Relaxed structures: Pm-3m RuAl(110) on P42/mnm GeO2(110)

3 cells of RuAl(110) on 2 of GeO2(110), with [001] along [001]; the film is strained by −1.5% and −3.5% in the plane and +2.0% along its normal. The learned potential PET-MAD placed the film on the substrate, for up to three pairs of terminations. DFT then relaxed up to 6 Å on each side of the interface, with the rest of the substrate held and the rest of the film rigid, and the same atoms of each slab alone.

The interface (18 Al, 24 Ge, 48 O and 18 Ru atoms), relaxed in r2SCAN+rVV10:
108
Lattice="2.8753 0 0 0 12.4438 0 0 0 44.8" pbc="T T F"
O 2.872 0.003 7.263
O 2.872 6.225 7.263
Ge 1.435 6.22 8.338
Ge 1.435 12.442 8.338
O 1.437 1.957 8.361
O 1.436 4.259 8.352
O 1.437 8.179 8.361
O 1.436 10.481 8.352
Ge 2.874 3.109 8.648
Ge 2.874 9.331 8.648
O 0 6.217 9.703
O 0 12.438 9.703
O 2.875 3.111 10.445
O 2.875 9.333 10.445
Ge 2.875 -0.001 11.575
O 1.437 1.223 11.629
O 1.438 4.997 11.633
Ge 2.875 6.221 11.575
O 1.437 7.445 11.629
O 1.438 11.219 11.633
Ge 1.437 3.11 11.684
Ge 1.437 9.332 11.684
O 0 3.111 12.841
O 0 9.333 12.841
O 0 0 13.531
O 0 6.222 13.531
Ge 1.438 0 14.742
O 1.438 1.901 14.742
Ge 0 3.111 14.742
O 1.438 4.321 14.742
Ge 1.438 6.222 14.742
O 1.438 8.123 14.742
Ge 0 9.333 14.742
O 1.438 10.543 14.742
O 0 0 15.952
O 0 6.222 15.952
O 0 3.111 16.642
O 0 9.333 16.642
Ge 0 0 17.853
O 1.438 1.21 17.853
Ge 1.438 3.111 17.853
O 1.438 5.012 17.853
Ge 0 6.222 17.853
O 1.438 7.432 17.853
Ge 1.438 9.333 17.853
O 1.438 11.234 17.853
O 0 3.111 19.063
O 0 9.333 19.063
O 0 0 19.753
O 0 6.222 19.753
O 1.436 1.902 20.939
Ge 2.873 3.111 20.911
O 1.436 4.318 20.937
Ge 0.001 9.332 20.916
Ge 1.437 0.008 21
Ge 1.437 6.212 21.001
O 1.438 8.127 20.965
O 1.438 10.537 20.966
O 2.875 0.02 22.221
O 2.875 6.202 22.222
O 2.871 3.113 22.775
O 0.001 9.336 22.826
Ge 1.441 9.333 23.94
Ge 1.435 3.112 23.951
O 1.433 7.514 23.989
O 1.433 11.152 23.996
O 1.437 1.201 24.171
O 1.437 5.023 24.177
Ge 2.873 6.275 24.245
Ge 2.873 12.395 24.244
O 2.873 3.112 25.112
O 2.84 9.332 25.406
Al 1.447 1.01 26.835
Al 1.447 5.222 26.83
Ru 0.01 7.207 26.779
Ru 0.01 11.47 26.781
Al 1.458 9.338 26.96
Ru 0.009 3.116 27.104
Ru 0.013 1.041 28.998
Ru 0.013 5.19 28.995
Al 1.452 7.263 28.957
Ru 0.017 9.338 29
Al 1.452 11.413 28.959
Al 1.45 3.116 29.185
Al 1.451 1.039 31.149
Al 1.451 5.194 31.148
Ru 0.014 7.261 31.137
Ru 0.014 11.415 31.138
Ru 0.013 3.116 31.227
Al 1.452 9.338 31.171
Ru 0.014 1.043 33.322
Al 1.452 3.117 33.306
Ru 0.014 5.191 33.322
Al 1.452 7.265 33.306
Ru 0.014 9.339 33.322
Al 1.452 11.413 33.306
Ru 0.014 3.114 35.436
Ru 0.014 7.262 35.436
Ru 0.014 11.41 35.436
Al 1.452 1.04 35.456
Al 1.452 5.188 35.456
Al 1.452 9.336 35.456
Ru 0.016 1.04 37.579
Al 1.453 3.115 37.561
Ru 0.016 5.188 37.579
Al 1.453 7.263 37.561
Ru 0.016 9.336 37.579
Al 1.453 11.411 37.561

The strained slab of Pm-3m RuAl(110) alone (18 Al and 18 Ru atoms), relaxed in r2SCAN+rVV10:
36
Lattice="2.8753 0 0 0 12.4438 0 0 0 24" pbc="T T F"
Al 1.45 1.047 6.612
Al 1.45 5.195 6.612
Al 1.45 9.343 6.612
Ru 0.013 3.121 6.67
Ru 0.013 7.269 6.67
Ru 0.013 11.417 6.67
Ru 0.013 1.046 8.774
Al 1.45 3.12 8.802
Ru 0.013 5.194 8.774
Al 1.45 7.268 8.802
Ru 0.013 9.342 8.774
Al 1.45 11.416 8.802
Al 1.45 1.047 10.915
Ru 0.013 3.121 10.924
Al 1.45 5.194 10.915
Ru 0.013 7.269 10.924
Al 1.45 9.342 10.915
Ru 0.013 11.416 10.924
Ru 0.012 1.047 13.077
Al 1.45 3.121 13.061
Ru 0.012 5.195 13.077
Al 1.45 7.269 13.061
Ru 0.012 9.343 13.077
Al 1.45 11.417 13.061
Al 1.45 1.045 15.211
Ru 0.013 3.119 15.19
Al 1.45 5.193 15.211
Ru 0.013 7.267 15.19
Al 1.45 9.341 15.211
Ru 0.013 11.415 15.19
Ru 0.015 1.045 17.334
Al 1.452 3.119 17.316
Ru 0.015 5.193 17.334
Al 1.452 7.267 17.316
Ru 0.015 9.341 17.334
Al 1.452 11.415 17.316
